Relaxed point defects in Bi2Ge2O7 (C2/m)

Each is one defect in a periodic cell, named by the atoms that it adds and removes. Nearby atoms may have rearranged, and its site needn't be the most stable one. Unless it was free, the lattice is the bulk crystal's, which may come from another functional.

Co in place of one Ge atom (Bi12CoGe11O42, charge -3), loosely relaxed in r2SCAN:
66
Lattice="1.7262 0 -9.718 0.8631 -9.1016 -4.859 -10.9853 -4.5508 -0.1184" pbc="T T T"
O -7.087 -12.852 -14.169
O -2.944 -10.511 -13.374
O -0.385 -9.05 -13.407
Ge -3.319 -9.013 -12.538
O -5.105 -8.848 -12.51
Ge -6.818 -8.932 -11.96
O 2.084 -8.323 -11.963
Ge 0.405 -8.874 -11.806
O -7.123 -10.491 -11.189
O 1.056 -4.529 -11.008
O -2.697 -8.99 -10.872
O -7.187 -7.61 -10.878
O -0.231 -7.455 -10.905
O -3.107 -5.812 -10.943
Bi -5.667 -12.064 -9.981
Bi 1.745 -6.302 -9.965
Bi -5.517 -6.489 -9.821
Bi -1.923 -1.83 -9.716
Bi -1.939 -7.172 -9.565
Bi -9.097 -6.911 -9.329
O -7.488 -12.185 -8.669
O -4.064 -10.661 -8.651
O -8.554 -9.196 -8.597
O -0.119 -5.979 -8.623
O -4.849 -4.566 -8.623
O -1.344 -9.125 -8.361
O -4.253 -7.806 -8.434
O -7.085 -6.279 -8.431
O -0.251 -3.044 -8.355
Co -8.244 -4.859 -7.84
Ge -4.464 -9.326 -7.587
Ge -0.54 -4.6 -7.602
O -2.302 -4.956 -7.456
Ge -4.015 -4.611 -7.066
Ge -7.87 -9.343 -6.982
O -6.095 -9.539 -6.889
Ge -0.275 -9.147 -6.936
O -3.398 -9.242 -6.159
O -8.175 -7.818 -6.154
O -4.3 -3.15 -6.152
O -8.403 -10.786 -6.1
O -0.51 -7.623 -6.069
O -4.482 -5.991 -6.079
O -7.3 -4.801 -6.079
O 0.197 -4.589 -6.005
O -0.844 -1.224 -6.018
Bi -2.812 -7.252 -5.006
Bi -6.53 -6.497 -5.039
Bi -6.641 -11.969 -4.92
Bi 0.853 -2.711 -4.909
Bi -2.824 -1.737 -4.845
Bi -10.168 -11.153 -4.697
O -9.503 -8.943 -3.723
O -4.554 -7.561 -3.696
O -8.34 -6.118 -3.718
O -1.59 -5.848 -3.707
O -5.79 -4.592 -3.7
O -1.06 -2.981 -3.74
O -10.489 -4.684 -2.887
Ge -8.716 -4.577 -2.948
Ge -1.597 -4.364 -2.77
O -3.254 -3.745 -2.467
Ge -4.922 -4.343 -2.169
O -7.814 -4.55 -1.419
O -5.511 -2.973 -1.205
O -1.493 -1.401 -1.029

Co in place of one Ge atom (Bi12CoGe11O42, charge -2, atomic moments summing to 2.9 μB), loosely relaxed in r2SCAN:
66
Lattice="1.7262 0 -9.718 0.8631 -9.1016 -4.859 -10.9853 -4.5508 -0.1184" pbc="T T T"
O -6.519 -11.961 -13.561
O -3.318 -10.549 -13.442
O -0.599 -8.998 -13.299
Ge -3.527 -9.093 -12.492
Ge 0.56 -9.195 -11.949
Ge -6.982 -9.091 -11.895
O -5.202 -8.946 -11.879
O -7.401 -10.573 -11.023
O -2.57 -9.209 -10.99
O -7.414 -7.617 -11.034
O 0.405 -7.766 -10.925
O -3.416 -6 -10.937
O 0.979 -4.556 -10.916
Bi -1.869 -7.339 -9.85
Bi -5.633 -6.492 -9.831
Bi -5.686 -11.83 -9.729
Bi -9.216 -7.037 -9.652
Bi 1.669 -6.293 -9.684
Bi -1.965 -1.805 -9.67
O -7.402 -6.151 -8.68
O -1.152 -9.182 -8.591
O -8.667 -8.949 -8.596
O -4.895 -4.578 -8.615
O -7.713 -12.247 -8.549
O -3.786 -10.517 -8.543
O -3.647 -7.563 -8.527
O -0.467 -5.981 -8.525
O -0.338 -3.105 -8.541
O -5.968 -8.923 -7.771
Co -7.867 -4.491 -7.771
O 1.241 -0.469 -7.844
Ge -4.175 -9.031 -7.697
Ge -0.738 -4.522 -7.586
Ge -7.645 -8.96 -7.144
Ge -4.206 -4.521 -6.985
O -2.412 -4.341 -6.981
Ge -0.537 -9.14 -6.931
O -7.955 -10.401 -6.189
O -8.052 -7.548 -6.188
O -0.947 -7.672 -6.064
O -4.564 -6.012 -6.12
O 0.291 -4.577 -6.136
O -4.626 -3.056 -6.083
O -0.829 -1.495 -6.123
O -3.57 -9.034 -6.033
O -7.094 -4.472 -6.009
Bi -6.445 -11.858 -5.021
Bi -9.953 -10.988 -5.033
Bi 0.852 -2.734 -4.955
Bi -6.512 -6.279 -4.919
Bi -2.802 -1.906 -4.927
Bi -2.818 -7.216 -4.818
O -9.398 -9.129 -3.818
O -8.583 -6.025 -3.773
O -4.824 -7.641 -3.66
O -0.866 -6.105 -3.686
O -1.01 -3.135 -3.701
O -5.859 -4.503 -3.612
O -3.146 -4.841 -2.964
Ge -8.92 -4.616 -2.79
Ge -1.363 -4.633 -2.843
Ge -4.762 -4.612 -2.217
O -10.587 -4.609 -2.131
O -7.922 -4.694 -1.322
O -4.935 -3.151 -1.283
O -1.89 -1.509 -1.237

Co in place of one Ge atom (Bi12CoGe11O42, atomic moments summing to 4.8 μB), loosely relaxed in r2SCAN:
66
Lattice="1.7262 0 -9.718 0.8631 -9.1016 -4.859 -10.9853 -4.5508 -0.1184" pbc="T T T"
O -6.544 -12.155 -13.519
O -3.196 -10.557 -13.448
O -0.559 -9.054 -13.345
O 2.127 -9.043 -12.59
Ge -3.503 -9.103 -12.506
Ge -6.944 -9.115 -11.866
Ge 0.49 -9.062 -11.897
O -5.156 -9.071 -11.827
O -7.384 -10.6 -11.018
O -2.491 -9.13 -11.035
O -7.366 -7.627 -11.019
O 0.156 -7.613 -10.952
O -3.602 -6.06 -10.994
O 1.052 -4.497 -10.918
Bi -1.897 -7.301 -9.813
Bi -5.543 -6.448 -9.815
Bi -5.634 -11.774 -9.745
Bi 1.689 -6.326 -9.671
Bi 1.717 -2.636 -9.69
Bi -1.962 -1.808 -9.688
O -7.678 -12.25 -8.604
O -3.766 -10.584 -8.579
O -1.191 -9.136 -8.576
O -8.661 -9.026 -8.608
O -3.798 -7.633 -8.565
O -7.463 -5.991 -8.616
O -4.815 -4.572 -8.646
O -0.404 -5.949 -8.537
O -0.235 -3.057 -8.51
Co -7.902 -4.502 -7.753
O -6.008 -9.176 -7.686
Ge -4.212 -9.118 -7.709
Ge -0.664 -4.499 -7.587
Ge -7.702 -9.091 -7.108
Ge -4.128 -4.482 -7.008
O -2.351 -4.21 -7.049
Ge -0.494 -9.127 -6.942
O -8.07 -10.542 -6.182
O -8.055 -7.644 -6.173
O -3.504 -9.083 -6.078
O -0.899 -7.65 -6.064
O -4.499 -5.972 -6.145
O 0.29 -4.617 -6.086
O -7.169 -4.47 -6.102
O -4.627 -3.037 -6.125
O -0.683 -1.402 -6.069
Bi -6.393 -11.863 -5.033
Bi -10.073 -11.008 -4.996
Bi -10.078 -7.334 -4.994
Bi -6.484 -6.31 -4.957
Bi -2.753 -1.854 -4.985
Bi -2.834 -7.242 -4.846
O -9.373 -9.163 -3.781
O -8.497 -6.037 -3.764
O -4.89 -7.667 -3.749
O -0.968 -6.046 -3.695
O -5.839 -4.516 -3.699
O -1.09 -3.112 -3.69
Ge -8.87 -4.603 -2.813
Ge -1.438 -4.594 -2.805
O -3.199 -4.905 -2.682
O -10.548 -4.616 -2.19
Ge -4.897 -4.616 -2.195
O -7.886 -4.634 -1.324
O -5.158 -3.147 -1.273
O -1.801 -1.501 -1.217

Co in place of one Ge atom (Bi12CoGe11O42, charge +2, atomic moments summing to 4.8 μB), loosely relaxed in r2SCAN:
66
Lattice="1.7262 0 -9.718 0.8631 -9.1016 -4.859 -10.9853 -4.5508 -0.1184" pbc="T T T"
O -6.812 -12.238 -13.498
O -2.979 -10.558 -13.463
O -0.463 -9.119 -13.41
Ge -3.353 -9.071 -12.575
O -5.139 -8.99 -12.561
Ge -6.81 -9.047 -11.951
O 2.074 -9.118 -11.947
Ge 0.307 -9.1 -11.803
O -7.099 -10.516 -11.009
O -2.625 -9.061 -10.951
O -7.187 -7.622 -10.973
O 1.16 -4.56 -10.978
O -0.073 -7.625 -10.892
O -3.612 -5.977 -10.946
Bi -5.566 -11.904 -9.878
Bi -9.227 -10.966 -9.899
Bi -9.229 -7.322 -9.812
Bi -5.613 -6.311 -9.802
Bi -1.911 -1.857 -9.807
Bi -1.966 -7.24 -9.675
O -7.472 -12.16 -8.685
O -7.624 -6.027 -8.673
O -4.102 -10.58 -8.643
O -8.54 -9.174 -8.627
O -4.11 -7.694 -8.608
O -0.112 -6.063 -8.575
O -4.973 -4.506 -8.563
O -1.39 -9.074 -8.45
O -0.223 -3.126 -8.548
O 1.305 -9.09 -7.691
Co -8.035 -4.59 -7.687
Ge -0.572 -4.615 -7.661
Ge -4.413 -9.143 -7.647
O -2.336 -4.881 -7.545
Ge -4.03 -4.603 -7.053
Ge -7.825 -9.154 -6.998
Ge -0.334 -9.092 -7.002
O -6.042 -9.206 -6.939
O -3.343 -9.155 -6.209
O -7.018 -4.627 -6.163
O -8.279 -10.625 -6.124
O -8.195 -7.65 -6.144
O -4.443 -6.036 -6.1
O 0.201 -4.547 -6.058
O -4.305 -3.141 -6.093
O -0.955 -1.482 -6.052
O -0.642 -7.642 -6.038
Bi -2.777 -7.289 -4.971
Bi -6.483 -11.763 -4.902
Bi -6.443 -6.431 -4.946
Bi 0.852 -2.674 -4.863
Bi 0.834 -6.343 -4.77
Bi -2.816 -1.804 -4.843
O -4.665 -7.6 -3.76
O -8.367 -6.024 -3.773
O -9.55 -9.023 -3.706
O -1.308 -5.952 -3.692
O -5.775 -4.576 -3.716
O -1.153 -3.054 -3.713
Ge -8.761 -4.526 -2.919
Ge -1.557 -4.482 -2.748
O -3.234 -4.205 -2.207
Ge -4.995 -4.489 -2.12
O -8.022 -4.481 -1.302
O -5.466 -3.027 -1.232
O -1.512 -1.43 -1.167
